Relaxed structures: amorphous SiO2/HfO2 with an oxide layer of 50% Ac and 50% Pm

Each slab has the added oxide between SiO2 below and HfO2 above. Learned potentials melted, quenched and relaxed it. DFT then relaxed only its middle, for up to 12 steps.

A slab (Ac4Hf24O108Pm4Si24), relaxed in r2SCAN:
164
Lattice="10.5 0 0 0 10.5 0 0 0 29" pbc="T T F"
O 4.016 4.548 5.007
O 1.372 5.433 5.126
O 9.2 5.596 5.079
O 5.059 8.904 5.087
O 6.581 5.103 5.213
O 3.246 7.139 5.186
O 7.426 7.683 5.252
O 7.062 10.428 5.325
O 5.934 2.507 5.37
O 8.515 2.015 5.474
O 2.529 9.743 5.465
O 0.161 3.307 5.646
Si 2.9 5.617 5.594
Si 5.436 4.038 5.678
Si 7.759 6.128 5.661
O 0.315 0.647 5.777
Si 0.003 4.905 5.8
Si 3.629 8.592 5.758
Si 6.535 8.962 5.754
Si 7.073 1.446 5.904
Si 9.963 1.967 6.176
Si 1.467 10.311 6.55
O 2.956 5.472 7.219
O 5.168 4.098 7.293
O 7.894 6.068 7.272
O 0.84 8.974 7.268
O 10.377 5.223 7.399
O 3.792 8.636 7.394
O 6.391 8.9 7.393
O 7.075 1.338 7.523
O 2.117 0.875 7.623
O 9.82 1.981 7.796
O 5.305 6.587 7.753
Si 4.356 5.309 8.018
O 9.023 9.91 8.029
O 4.625 1.343 8.102
Si 5.158 8.145 8.135
Si 8.612 0.96 8.312
Si 9.157 5.873 8.252
Si 10.228 8.874 8.46
Si 3.06 1.417 8.732
O 9.652 7.379 8.704
O 2.488 2.924 8.982
O 6.594 3.335 9.191
Si 5.553 2.075 9.339
O 8.765 4.877 9.463
O 3.977 5.057 9.559
O 5.229 8.48 9.691
O 0.461 9.434 9.803
O 8.71 1.114 9.907
O 2.817 0.422 10.023
Si 3.193 3.769 10.195
Si 7.501 4.211 10.232
O 6.267 1.058 10.409
O 4.415 2.642 10.436
O 2.769 8.357 10.572
Si 1.838 9.699 10.624
O 6.748 5.462 10.899
Si 4.336 8.332 11.034
Si 7.696 1.484 11.105
O 7.887 3.091 11.366
O 2.317 4.006 11.473
O 4.7 6.907 11.732
O 4.595 9.451 12.148
O 1.531 10.233 12.103
Si 5.832 5.799 12.193
O 7.99 0.65 12.447
O 0.383 7.286 12.438
O 5.098 4.426 12.641
Ac 3.636 1.193 12.671
Pm 1.532 5.591 13.066
Ac 10.168 9.145 13.397
O 6.597 6.426 13.459
O 5.816 1.315 13.923
Si 7.23 0.543 13.962
Si 4.37 4.478 14.146
O 3.416 3.151 14.199
O 3.56 5.893 14.153
O 7.064 9.456 14.292
Ac 4.873 8.181 14.356
O 0.358 5.178 14.948
O 3.512 10.187 14.963
O 8.338 0.948 15.078
O 1.49 8.077 15.072
O 0.756 0.444 15.285
O 5.475 4.364 15.312
O 9.044 7.568 15.295
Pm 7.469 5.639 15.548
Hf 0.185 6.805 16.065
Ac 4.519 2.003 16.2
O 8.425 3.692 16.213
Hf 1.939 9.695 16.16
Pm 0.018 2.534 16.258
Pm 8.134 9.667 16.535
O 5.98 8.132 16.606
O 2.315 2.77 17.101
O 10.459 8.767 17.3
O 9.716 5.876 17.507
O 3.271 0.051 17.582
O 9.681 0.89 17.659
O 6.825 5.432 17.764
O 2.996 8.083 17.789
O 6.261 10.491 17.826
O 6.156 2.622 17.869
O 2.52 5.388 17.862
Hf 4.802 8.94 18.018
Hf 7.815 3.651 18.095
O 9.879 3.427 18.552
Hf 2.709 3.624 18.886
Hf 10.065 8.694 19.245
O 4.143 2.102 19.305
Hf 2.946 6.583 19.286
O 5.008 7.448 19.346
Hf 6.088 1.25 19.374
Hf 10.059 5.485 19.372
O 8.461 7.375 19.37
Hf 2.764 0.59 19.462
Hf 9.822 1.5 19.504
Hf 6.74 6.409 19.463
O 0.867 7.155 19.537
O 1.406 2.048 19.553
O 7.893 2.148 19.647
O 4.257 4.873 19.818
O 8.63 10.059 19.827
O 8.103 4.834 19.92
O 1.052 9.976 19.9
O 4.637 10.097 19.892
O 1.3 4.67 19.987
O 2.905 6.023 21.544
O 6.407 6.024 21.544
O 9.905 6.023 21.543
O 2.904 0.775 21.556
O 6.407 0.774 21.553
O 9.904 0.774 21.558
O 2.906 3.494 21.743
O 6.403 3.495 21.744
O 9.904 3.495 21.745
O 2.905 8.749 21.748
O 6.404 8.747 21.747
O 9.905 8.748 21.748
Hf 1.155 4.609 22.025
Hf 4.654 4.608 22.027
Hf 8.153 4.61 22.026
Hf 1.155 9.862 22.04
Hf 4.656 9.861 22.038
Hf 8.155 9.861 22.039
Hf 2.905 2.025 23.138
Hf 6.404 2.023 23.137
Hf 9.903 2.027 23.139
Hf 2.904 7.27 23.13
Hf 6.404 7.27 23.13
Hf 9.904 7.269 23.13
O 1.156 0.729 23.515
O 4.659 0.726 23.512
O 8.153 0.728 23.515
O 1.154 5.974 23.5
O 4.656 5.974 23.5
O 8.157 5.975 23.5
O 1.155 3.171 23.555
O 4.653 3.168 23.558
O 8.152 3.171 23.556
O 1.155 8.415 23.559
O 4.653 8.415 23.56
O 8.152 8.415 23.559

A slab (Ac4Hf24O108Pm4Si24), relaxed in r2SCAN:
164
Lattice="10.5 0 0 0 10.5 0 0 0 30" pbc="T T F"
O 6.726 3.791 5.3
O 4.233 2.712 5.37
O 1.91 1.123 5.759
O 9.252 4.657 5.796
Si 5.255 3.833 5.985
O 4.84 5.424 5.963
O 0.233 6.815 6.113
O 0.331 9.541 6.135
Si 3.357 1.663 6.286
Si 7.985 3.82 6.328
O 4.16 0.255 6.514
O 8.288 2.269 6.646
O 8.543 8.26 6.588
Si 10.164 8.204 6.748
Si 10.364 5.351 6.751
Si 1.011 0.326 6.861
O 1.026 4.237 6.894
O 6.202 9.382 6.987
O 4.175 7.852 7.12
Si 4.406 6.244 7.329
Si 4.647 9.438 7.367
O 10.489 1.35 7.566
O 2.946 2.609 7.567
O 5.408 3.419 7.581
Si 7.622 9.087 7.641
O 7.623 4.59 7.718
O 3.037 5.492 7.72
Si 8.918 1.454 7.884
Si 2.288 4.052 7.895
O 8.337 10.475 7.978
O 1.908 10.267 8.085
O 9.9 5.67 8.283
O 10.433 8.205 8.362
O 5.475 5.844 8.538
Si 6.268 4.406 8.571
O 4.267 9.809 8.908
O 7.386 8.302 9.026
O 8.599 2.178 9.282
Si 10.288 6.881 9.289
Si 2.728 9.786 9.371
O 2.129 3.88 9.524
O 2.579 8.206 9.641
O 6.647 3.829 10.052
O 0.965 6.451 10.28
O 9.085 7.112 10.396
Si 7.715 7.983 10.548
O 2.387 0.186 10.633
Si 7.945 2.871 10.56
O 3.344 5.8 10.825
Si 2.353 7.087 10.753
Si 2.716 4.225 11.016
O 8.994 3.79 11.325
O 6.436 7.358 11.258
O 8.076 9.399 11.316
O 7.482 1.636 11.512
O 4.06 3.562 11.619
O 0.338 1.622 11.698
Si 1.579 0.642 11.973
Si 7.402 0.126 12.134
O 1.505 4.21 12.091
Pm 5.476 5.548 12.102
O 2.596 7.782 12.188
O 5.842 10.48 12.453
Hf 10.344 3.304 12.654
O 0.961 9.797 12.695
O 2.627 1.316 13.002
O 6.661 4.008 13.153
Si 1.51 8.358 13.325
Pm 4.971 2.072 13.367
O 0.297 7.354 13.46
O 8.333 10.46 13.518
O 7.539 6.421 13.558
Ac 4.827 8.715 13.909
O 9.286 4.462 14.04
Si 7.705 4.893 14.063
Pm 8.873 8.18 14.14
O 9.832 1.955 14.334
O 4.764 6.085 14.308
O 2.512 8.758 14.519
O 7.034 1.844 14.626
Si 8.473 1.127 14.718
O 4.489 0.406 14.877
Ac 1.752 0.588 15.25
O 10.473 9.351 15.437
O 6.625 8.751 15.534
O 7.258 4.794 15.649
O 4.711 3.173 15.689
Hf 5.212 5.13 15.946
O 1.61 3.012 16.077
O 8.53 0.659 16.265
Pm 5.908 1.034 16.538
Ac 9.646 3.759 16.558
O 8.967 7.662 16.566
Si 10.411 8.491 16.804
O 1.117 7.508 17.084
O 3.117 0.921 17.225
O 3.595 5.093 17.195
Hf 3.181 3.079 17.258
Hf 7.094 7.983 17.252
O 5.916 6.326 17.605
O 7.618 2.375 18.008
O 10.353 9.618 18.036
O 5.303 9.467 18.12
O 10.357 2.066 18.155
O 10.121 5.488 18.171
O 4.959 2.218 18.368
O 7.773 9.498 18.351
Hf 8.814 0.758 18.461
Ac 2.037 6.217 18.769
Hf 3.587 10.437 18.881
O 2.178 3.58 18.955
O 2.498 8.758 19.189
O 7.586 7.221 19.494
O 7.505 4.55 19.646
Hf 6.405 2.668 19.678
Hf 5.96 5.959 19.73
Hf 0.853 2.437 19.843
Hf 9.146 5.81 19.785
O 2.012 0.716 19.87
Hf 0.768 9.442 19.877
Hf 6.39 9.486 19.9
O 7.373 0.827 19.991
O 10.028 0.605 20.285
O 5.03 4.23 20.284
O 10.337 7.582 20.261
O 5.074 7.685 20.324
O 4.891 0.371 20.354
O 10.173 4.09 20.401
O 0.97 2.396 21.975
O 6.22 2.398 21.974
O 0.967 5.886 21.976
O 6.219 5.888 21.976
O 0.966 9.387 21.972
O 6.216 9.392 21.971
O 3.692 2.389 22.175
O 8.941 2.39 22.169
O 3.69 5.886 22.175
O 8.94 5.889 22.172
O 3.687 9.384 22.169
O 8.939 9.39 22.163
Hf 4.801 0.636 22.456
Hf 10.053 0.64 22.454
Hf 4.807 4.138 22.462
Hf 10.056 4.139 22.459
Hf 4.802 7.636 22.458
Hf 10.053 7.639 22.455
Hf 2.218 2.386 23.562
Hf 7.468 2.388 23.558
Hf 2.216 5.884 23.564
Hf 7.468 5.889 23.561
Hf 2.215 9.382 23.559
Hf 7.467 9.388 23.555
O 0.919 0.64 23.928
O 6.171 0.642 23.928
O 0.923 4.139 23.937
O 6.174 4.141 23.938
O 0.919 7.636 23.931
O 6.171 7.643 23.929
O 3.36 0.631 23.982
O 8.612 0.636 23.98
O 3.366 4.134 23.988
O 8.615 4.137 23.982
O 3.361 7.636 23.986
O 8.612 7.642 23.98

A slab (Ac4Hf24O108Pm4Si24), relaxed in r2SCAN:
164
Lattice="10.5 0 0 0 10.5 0 0 0 30" pbc="T T F"
O 2.177 1.953 5.083
O 4.917 3.121 5.345
O 10.025 1.533 5.501
O 7.594 2.522 5.598
O 1.139 9.95 5.603
O 7.888 10.375 5.73
Si 1.027 1.058 5.862
Si 3.613 2.255 5.856
O 4.228 0.771 6.03
Si 8.544 1.323 6.146
O 7.317 7.693 6.128
Si 6.32 3.353 6.182
O 6.665 4.953 6.19
O 0.892 7.412 6.342
O 9.104 5.886 6.463
O 3.289 8.769 6.481
O 0.946 4.78 6.684
Si 1.653 8.799 6.651
Si 7.343 9.203 6.731
Si 7.544 6.204 6.77
Si 0.102 6.146 6.992
Si 4.272 9.977 7
O 5.803 9.532 7.122
O 3.107 3.1 7.156
O 1.308 1.248 7.467
O 6.145 2.661 7.661
Si 2.081 4.221 7.692
O 8.712 1.345 7.791
O 3.034 5.487 8.047
O 8.376 9.32 8.011
O 1.35 9.315 8.192
O 7.179 6.339 8.349
O 3.615 0.023 8.385
Si 2.012 0.276 8.579
O 10.498 6.438 8.572
Si 8.544 0.18 8.915
Si 5.783 2.858 9.214
O 1.475 3.854 9.192
O 4.872 4.151 9.283
Si 4.039 5.517 9.345
Si 8.571 6.423 9.369
O 5.017 6.77 9.575
O 7.234 0.479 9.753
O 9.71 0.221 10.029
O 1.812 0.925 9.986
O 5.038 1.594 9.955
O 5.487 9.188 10.036
O 7.036 3.176 10.154
O 8.76 5.106 10.248
O 7.719 7.49 10.366
Si 5.834 0.209 10.493
Si 5.972 7.707 10.515
Si 1.855 4.351 10.716
O 3.163 5.312 10.676
O 9.402 2.685 11.048
Si 8.217 3.794 11.061
Si 9.67 1.125 11.4
Si 2.001 1.382 11.508
O 2.335 2.996 11.54
O 0.831 5.209 11.584
O 5.79 0.298 12.072
O 5.816 7.496 12.086
O 3.183 0.664 12.246
O 0.571 1.071 12.19
O 8.562 0.554 12.398
O 10.101 7.298 12.443
O 7.624 4.107 12.515
Si 0.963 6.483 12.676
O 2.274 7.41 12.675
Ac 4.948 2.438 12.805
Pm 8.023 7.225 13.001
Ac 3.772 9.043 13.482
Si 7.966 0.313 13.873
O 0.992 5.665 14.111
O 7.634 9.234 14.11
O 6.84 1.454 14.199
O 4.057 1.19 14.657
O 8.492 5.82 14.657
Pm 8.189 3.524 14.787
O 0.024 3.221 15.006
O 9.003 0.591 15.117
O 2.164 9.829 15.095
Si 0.989 4.505 15.233
O 5.702 3.376 15.361
O 2.465 3.913 15.555
Pm 1.861 1.381 15.9
Hf 5.369 1.472 16.001
O 4.24 7.489 15.95
O 9.842 8.137 16.291
Hf 8.361 9.486 16.267
O 6.18 10.113 16.325
O 0.424 5.344 16.583
Hf 8.848 6.313 16.553
O 7.34 7.684 16.668
O 7.961 4.482 16.844
Ac 4.374 5.003 16.818
Ac 1.773 8.316 16.851
O 3.858 1.702 17.305
Hf 5.441 8.393 17.265
O 0.979 0.104 17.679
O 3.808 9.388 17.964
O 8.254 10.289 18.02
O 5.512 6.631 18.424
O 5.582 3.549 18.479
O 2.267 6.452 18.519
O 2.577 3.81 18.586
Hf 0.81 4.78 18.581
O 9.385 6.059 18.605
O 10.092 3.333 18.793
Pm 7.905 3.778 18.96
Hf 4.026 2.561 19.151
O 6.014 9.07 19.328
Hf 0.71 10.444 19.614
O 9.831 8.788 19.845
O 5.447 1.121 19.924
O 2.031 8.904 19.945
Hf 7.962 9.828 19.888
Hf 4.108 9.893 19.86
O 2.54 1.089 19.95
O 9.384 0.902 20.132
Hf 2.59 6.926 20.407
Hf 9.295 6.883 20.402
Hf 5.854 6.996 20.352
O 7.634 5.41 20.595
O 0.677 5.672 20.578
O 4.144 5.538 20.663
O 7.645 7.956 20.772
O 4.232 8.104 20.844
O 7.633 2.801 21.41
O 4.097 2.862 21.378
O 0.636 2.85 21.534
O 7.482 0.245 21.743
O 0.714 0.341 21.806
O 4.088 0.306 21.839
Hf 5.865 1.749 21.916
Hf 2.353 1.792 22.009
Hf 9.421 1.8 21.96
O 2.362 6.24 22.379
O 5.864 6.24 22.373
O 9.376 6.236 22.378
Hf 0.634 4.703 22.578
Hf 4.134 4.706 22.576
Hf 7.639 4.704 22.576
O 5.872 8.812 23.044
O 2.383 3.717 23.075
O 5.884 3.72 23.073
O 9.383 3.713 23.083
O 2.367 8.811 23.056
O 9.367 8.807 23.058
Hf 0.613 9.909 23.603
Hf 4.114 9.912 23.593
Hf 7.615 9.911 23.604
O 2.373 0.747 23.758
O 5.871 0.747 23.76
O 9.374 0.743 23.776
Hf 2.37 7.143 24.184
Hf 5.87 7.148 24.179
Hf 9.373 7.139 24.186
O 0.624 5.888 24.323
O 4.123 5.892 24.317
O 7.624 5.894 24.314
O 0.619 8.329 24.904
O 4.126 8.334 24.896
O 7.613 8.332 24.904

A slab (Ac4Hf24O108Pm4Si24), relaxed in r2SCAN:
164
Lattice="10.5 0 0 0 10.5 0 0 0 29" pbc="T T F"
O 7.251 0.693 5.02
O 4.544 0.043 5.104
O 0.292 7.362 5.051
O 9.718 9.804 5.136
O 3.735 7.748 5.245
O 1.915 9.595 5.176
O 5.562 2.706 5.494
O 0.119 4.393 5.468
Si 0.486 8.895 5.62
Si 3.477 9.357 5.626
Si 5.759 1.071 5.657
Si 8.717 0.44 5.752
O 9.642 1.796 5.75
O 4.323 5.068 5.75
Si 0.344 5.976 5.947
Si 3.5 6.407 6.207
Si 5.507 4.121 6.366
O 1.92 6.02 6.425
Si 10.071 3.192 6.463
O 6.832 5.11 6.497
O 9.479 6.137 6.877
O 8.721 3.647 7.227
O 8.28 10.356 7.223
O 5.866 0.78 7.253
O 0.529 8.757 7.254
O 3.595 9.379 7.254
Si 8.234 5.179 7.364
O 4.152 6.838 7.634
O 6.113 8.684 7.64
O 0.654 3.058 7.679
O 5.189 3.599 7.874
Si 6.819 10.139 7.906
Si 4.563 8.34 8.058
O 0.574 0.648 8.25
Si 0.458 9.596 8.627
O 8.029 5.472 8.931
Si 0.504 2.098 8.987
Si 5.11 3.338 9.443
O 9.576 9.386 9.448
O 6.836 0.063 9.476
O 4.356 8.594 9.599
O 1.59 8.973 9.671
O 4.443 1.898 9.925
O 1.819 2.315 9.95
O 9.786 2.261 9.973
O 6.569 3.543 10.052
O 3.872 4.169 10.251
Si 7.519 4.828 10.33
Si 3.192 2.683 10.675
O 6.517 6.024 10.836
Si 6.838 0.131 11.081
Si 9.479 9.387 11.067
Si 4.464 8.793 11.161
Si 1.671 9.137 11.283
O 8.573 4.469 11.475
O 9.302 7.938 11.607
O 5.846 9.447 11.579
O 0.409 10.112 11.646
O 8.366 10.435 11.578
O 3.178 9.69 11.656
O 4.434 7.301 11.807
O 6.396 1.378 12.02
Si 5.813 6.479 12.184
O 1.536 7.784 12.219
Ac 10.155 2.582 12.305
O 2.981 2.683 12.265
O 0.787 4.685 12.692
Pm 2.892 5.189 12.886
Ac 9.333 6.181 13.108
O 5.268 5.343 13.202
O 6.813 7.262 13.185
Si 6.777 1.383 13.635
O 8.293 1.88 13.93
Si 1.635 7.966 13.887
Ac 3.532 1.274 14.298
O 5.804 2.465 14.34
O 2.996 7.146 14.276
O 1.749 9.513 14.315
O 6.371 10.474 14.36
O 0.419 7.237 14.662
O 1.181 2.099 14.84
Hf 6.118 6.431 14.928
O 9.683 4.15 15.007
O 2.812 4.436 15.242
O 7.912 5.997 15.404
O 8.965 9.275 15.483
Pm 7.544 3.427 15.69
O 5.449 4.706 15.776
Hf 0.813 3.808 15.925
O 5.737 8.078 15.924
Pm 0.424 0.165 15.963
Hf 7.158 9.635 16.062
O 2.851 0.124 16.317
Si 4.031 4.119 16.319
O 3.886 2.505 16.529
Ac 3.178 8.197 16.558
Pm 9.597 7.288 16.769
O 7.328 0.933 16.947
O 0.842 8.774 17.278
O 0.829 5.619 17.368
O 0.12 2.777 17.453
O 3.881 4.854 17.743
O 7.233 3.432 17.89
O 7.999 8.844 17.87
O 4.652 9.874 17.909
Hf 3.388 1.074 18.072
O 1.256 0.624 18.19
O 8.242 6.234 18.572
Hf 7.051 1.444 18.805
O 5.106 2.099 18.93
O 2.716 7.85 19.075
O 2.511 2.619 19.236
Hf 0.397 2.069 19.322
Hf 1.091 6.043 19.28
Hf 1.084 9.322 19.31
Hf 8.056 4.397 19.4
O 8.813 2.351 19.475
Hf 4.26 3.903 19.49
O 10.309 7.672 19.45
Hf 7.945 7.961 19.58
Hf 4.592 8.884 19.613
O 6.046 7.586 19.678
O 2.925 10.316 19.946
O 10.12 0.11 19.984
O 6.173 4.742 20.015
O 10.058 4.901 19.962
O 6.362 10.358 19.97
O 2.76 5.204 20.059
O 1.062 3.795 21.63
O 4.562 3.793 21.628
O 8.059 3.796 21.631
O 1.064 9.046 21.628
O 4.561 9.042 21.629
O 8.059 9.045 21.626
O 1.062 1.072 21.823
O 4.561 1.069 21.824
O 8.061 1.071 21.823
O 1.061 6.32 21.822
O 4.561 6.318 21.823
O 8.06 6.32 21.823
Hf 2.81 5.204 22.112
Hf 6.31 5.204 22.114
Hf 9.81 5.206 22.114
Hf 2.811 10.455 22.114
Hf 6.311 10.455 22.114
Hf 9.811 10.458 22.11
Hf 1.063 2.54 23.214
Hf 4.562 2.539 23.212
Hf 8.061 2.54 23.214
Hf 1.062 7.791 23.21
Hf 4.561 7.788 23.212
Hf 8.061 7.791 23.21
O 2.811 1.39 23.641
O 6.312 1.39 23.64
O 9.811 1.392 23.638
O 2.812 3.832 23.585
O 6.309 3.831 23.586
O 9.811 3.834 23.587
O 2.81 6.64 23.637
O 6.311 6.64 23.639
O 9.811 6.643 23.638
O 2.81 9.081 23.586
O 6.312 9.082 23.585
O 9.81 9.084 23.58

A slab (Ac4Hf24O108Pm4Si24), relaxed in r2SCAN:
164
Lattice="10.5 0 0 0 10.5 0 0 0 30" pbc="T T F"
O 6.674 5.241 5.468
O 9.338 4.465 5.609
O 5.724 2.921 5.712
O 8.583 6.984 5.698
O 5.652 0.36 5.842
O 3.814 4.537 5.923
O 0.122 8.522 5.94
O 7.84 9.416 5.936
O 0.932 2.723 5.985
Si 8.158 5.497 6.098
O 5.369 8.294 6.088
O 1.144 0.239 6.183
Si 5.435 4.437 6.167
O 3.397 1.702 6.275
O 3.029 6.829 6.304
Si 9.041 8.372 6.354
Si 5.002 1.686 6.458
Si 6.322 9.556 6.502
Si 0.051 3.935 6.563
Si 1.845 1.586 6.685
O 1.177 5.092 6.785
O 2.973 9.179 6.829
Si 1.333 9.261 6.786
Si 2.759 5.348 6.886
Si 4.019 7.942 6.92
O 5.596 4.886 7.729
O 8.157 5.403 7.725
O 5.412 1.902 8.004
O 9.838 3.473 7.957
O 8.956 8.503 7.976
O 6.14 9.698 8.12
O 1.737 1.59 8.305
O 0.969 8.95 8.343
O 4.577 7.365 8.357
O 3.217 5.222 8.469
Si 8.679 4.283 8.776
Si 4.744 5.787 8.782
O 9.903 0.354 9.038
Si 9.995 9.21 8.988
O 7.448 3.324 9.234
Si 6.129 2.363 9.431
Si 0.753 1.206 9.514
Si 5.822 9.869 9.729
O 9.381 5.018 9.998
O 5.655 5.859 10.048
O 6.43 0.873 10.093
O 4.205 9.731 10.178
O 1.665 0.224 10.402
O 0.296 2.413 10.464
O 5.249 3.144 10.546
O 9.954 8.634 10.51
O 6.665 8.898 10.721
Si 2.844 9.882 11.085
Si 9.678 5.294 11.534
O 2.032 8.483 11.479
O 0.426 6.362 11.637
Si 0.489 7.986 11.706
Pm 6.173 6.705 11.927
Si 4.75 3.664 12.039
Si 10.364 2.369 12.051
Pm 8.369 9.834 12.091
O 3.344 2.86 12.186
O 8.384 5.98 12.213
O 9.136 1.378 12.265
O 4.578 5.226 12.321
O 10.073 3.962 12.39
O 3.209 0.184 12.452
O 1.117 1.867 12.957
O 10.125 8.469 12.981
Si 2.729 1.647 13.053
O 5.786 3.196 13.242
O 7.249 8.309 13.46
Pm 9.019 6.629 14.372
O 3.189 1.743 14.575
Si 5.962 3.893 14.738
O 7.02 5.168 14.805
Si 6.823 8.694 14.996
O 7.193 10.21 15.342
O 4.595 4.529 15.408
O 5.306 8.331 15.398
O 0.415 6.387 15.569
O 6.437 2.659 15.692
Ac 2.09 3.967 15.875
O 7.766 7.677 15.895
Ac 4.94 0.713 16.027
O 0.258 2.193 16.119
O 0.114 9.363 16.46
Pm 5.573 6.325 16.612
O 2.688 9.421 16.818
Hf 1.174 7.677 16.872
Hf 1.065 0.622 16.965
O 2.773 6.261 17.004
O 2.767 1.922 17.114
Ac 8.302 2.633 17.371
Ac 8.406 9.359 17.817
O 6.898 0.731 18.011
O 6.939 4.71 18.092
O 9.979 0.845 18.296
O 10.011 7.252 18.303
O 7.115 7.394 18.428
O 1.895 4.112 18.513
O 9.649 4.337 18.527
O 4.541 7.559 18.518
O 4.447 0.635 18.597
O 4.359 4.162 18.656
Hf 3.394 9.348 18.746
Hf 8.351 5.875 18.937
O 1.885 0.243 19.034
Hf 3.158 2.426 19.029
Hf 3.096 5.841 18.999
O 1.938 7.906 18.957
Hf 6.039 0.78 19.917
O 7.01 2.555 19.89
Hf 0.446 4.091 20.064
Hf 5.873 4.168 20.065
Hf 5.889 7.69 20.126
O 6.928 9.458 20.08
Hf 0.293 0.81 20.172
Hf 0.396 7.503 20.18
O 1.663 2.407 20.345
O 1.624 5.824 20.367
O 7.015 5.858 20.466
O 10.028 9.368 20.475
O 4.535 2.377 20.57
O 9.689 2.437 20.613
O 4.449 5.944 20.569
O 9.633 5.93 20.606
O 4.339 9.244 20.57
O 0.389 0.641 22.245
O 5.637 0.632 22.241
O 0.383 4.15 22.242
O 5.631 4.136 22.236
O 5.639 7.631 22.244
O 0.391 7.655 22.253
O 3.108 0.639 22.437
O 8.358 0.64 22.441
O 3.102 4.139 22.428
O 8.355 4.145 22.435
O 3.109 7.641 22.44
O 8.361 7.644 22.448
Hf 4.218 2.39 22.718
Hf 9.468 2.394 22.722
Hf 4.222 5.888 22.719
Hf 9.473 5.894 22.732
Hf 4.224 9.389 22.724
Hf 9.477 9.394 22.736
Hf 1.635 0.643 23.83
Hf 6.884 0.637 23.828
Hf 1.634 4.142 23.825
Hf 6.88 4.138 23.824
Hf 1.64 7.644 23.835
Hf 6.885 7.636 23.832
O 0.334 2.401 24.196
O 2.778 2.393 24.247
O 5.583 2.389 24.194
O 8.025 2.39 24.247
O 0.342 5.898 24.205
O 2.784 5.888 24.246
O 5.587 5.881 24.197
O 0.34 9.402 24.216
O 5.588 9.385 24.202
O 8.03 5.887 24.256
O 2.784 9.394 24.253
O 8.03 9.39 24.258

A slab (Ac4Hf24O108Pm4Si24), relaxed in r2SCAN:
164
Lattice="10.5 0 0 0 10.5 0 0 0 30" pbc="T T F"
O 9.456 5.36 5.464
O 6.75 5.894 5.486
O 4.896 7.964 5.46
O 4.37 0.25 5.76
O 1.628 4.806 5.846
O 0.571 7.324 5.76
O 4.18 5.397 5.918
O 2.514 9.02 5.862
Si 5.356 6.507 6.079
O 6.089 2.103 6.227
O 3.513 2.834 6.205
Si 0.357 5.767 6.199
Si 4.083 9.208 6.184
O 0.042 10.028 6.214
Si 8.049 5.33 6.291
Si 1.043 8.726 6.421
Si 3.06 4.377 6.519
Si 4.574 1.642 6.578
O 7.927 3.803 6.799
O 8.487 1.21 6.996
Si 7.349 2.369 7.208
Si 9.803 0.37 7.418
O 8.207 6.273 7.611
O 5.62 6.753 7.662
O 0.142 5.611 7.82
O 4.476 9.098 7.765
O 1.114 8.47 8.013
O 0.369 1.413 8.123
O 2.906 4.525 8.142
O 4.504 1.344 8.183
O 9.441 9.755 8.547
Si 4.758 7.742 8.599
O 6.78 2.412 8.744
Si 9.351 6.058 8.725
O 3.315 7.041 8.765
Si 0.017 8.71 9.171
Si 5.45 1.717 9.41
Si 3.058 5.54 9.435
O 9.688 7.394 9.545
Si 0.258 1.821 9.732
O 0.3 3.429 9.73
O 8.713 5.086 9.77
O 5.67 8.194 9.86
O 5.453 0.333 10.233
O 1.695 5.509 10.347
O 4.875 2.846 10.375
O 9.387 1.351 10.524
O 4.3 5.254 10.515
O 0.847 9.073 10.486
O 1.476 1.361 10.688
Si 6.129 9.469 10.759
O 7.713 9.879 10.845
Si 0.765 4.324 10.982
Si 5.339 4.157 11.18
O 6.884 4.588 11.168
Si 8.329 5.358 11.327
Si 8.306 0.745 11.576
O 9.893 4.801 11.82
O 7.167 1.866 11.968
O 1.61 3.477 12.089
Si 1.04 8.882 12.056
O 8.067 6.651 12.195
Si 1.682 1.663 12.323
O 5.728 9.144 12.279
O 2.264 7.927 12.582
O 1.559 10.329 12.613
O 5.325 3.667 12.78
O 3.198 1.606 12.936
O 8.767 0.207 13.022
O 10.242 8.593 12.957
Si 6.67 2.704 13.301
O 0.467 1.744 13.474
Pm 3.994 9.911 13.52
Pm 7.734 8.443 13.579
O 7.819 3.554 14.022
Ac 0.095 4.219 14.249
Si 2.141 7.544 14.234
Hf 10.422 10.336 14.197
O 5.859 1.766 14.394
O 1.223 6.324 14.539
O 3.722 7.401 14.582
Pm 3.844 3.046 14.679
O 1.758 9.069 14.878
O 5.739 9.281 14.958
O 9.001 9.375 15.319
O 7.14 6.942 15.514
O 3.8 0.671 15.616
O 1.939 3.283 15.658
O 5.116 4.758 15.806
Hf 5.166 6.702 15.819
O 7.759 1.159 16.084
O 0.345 0.444 16.178
Hf 5.943 0.368 16.162
O 9.794 3.966 16.368
Ac 7.598 3.611 16.57
Hf 2.298 10.302 16.556
Hf 8.974 10.466 17.137
O 3.126 8.726 17.329
Hf 7.593 7.462 17.443
O 7.001 9.53 17.43
Pm 0.923 3.025 17.618
O 5.607 7.102 17.69
O 8.335 5.677 17.919
O 9.412 8.425 17.884
O 5.501 1.367 17.953
O 9.298 1.894 18.03
O 2.059 0.965 18.17
O 1.583 6.319 18.429
Hf 2.579 7.915 19.062
O 2.736 3.809 19.167
O 8.669 10.365 19.4
O 10.406 4.149 19.646
O 0.995 9.106 19.61
Ac 5.068 3.177 19.68
O 7.68 3.74 19.687
Ac 5.855 9.96 19.735
Hf 8.829 5.365 19.811
Hf 9.519 8.588 19.834
Hf 8.848 1.921 19.926
O 7.806 7.399 19.851
Hf 1.709 5.207 20.02
O 3.531 9.464 19.994
Hf 2.05 0.388 20.082
O 3.277 6.592 20.472
O 10.403 6.718 20.548
O 0.224 1.419 20.56
O 3.649 1.517 20.598
O 6.95 1.468 20.591
O 1.83 0.104 22.184
O 5.34 0.104 22.185
O 8.831 0.103 22.188
O 1.83 5.355 22.184
O 5.337 5.355 22.186
O 8.831 5.352 22.188
O 1.829 2.628 22.377
O 5.332 2.63 22.379
O 8.829 2.627 22.384
O 1.832 7.879 22.376
O 5.334 7.879 22.38
O 8.832 7.878 22.382
Hf 0.079 1.513 22.671
Hf 3.582 1.515 22.668
Hf 7.081 1.512 22.673
Hf 0.081 6.764 22.67
Hf 3.582 6.765 22.668
Hf 7.083 6.762 22.672
Hf 1.831 4.099 23.766
Hf 5.332 4.099 23.768
Hf 8.831 4.098 23.771
Hf 1.833 9.349 23.767
Hf 5.335 9.349 23.769
Hf 8.834 9.348 23.771
O 0.082 0.141 24.143
O 3.583 0.141 24.137
O 7.082 0.139 24.147
O 0.08 5.391 24.142
O 3.58 5.391 24.138
O 7.081 5.389 24.145
O 7.079 2.948 24.198
O 0.082 2.95 24.195
O 3.58 2.951 24.192
O 0.085 8.2 24.194
O 3.583 8.201 24.193
O 7.083 8.198 24.197
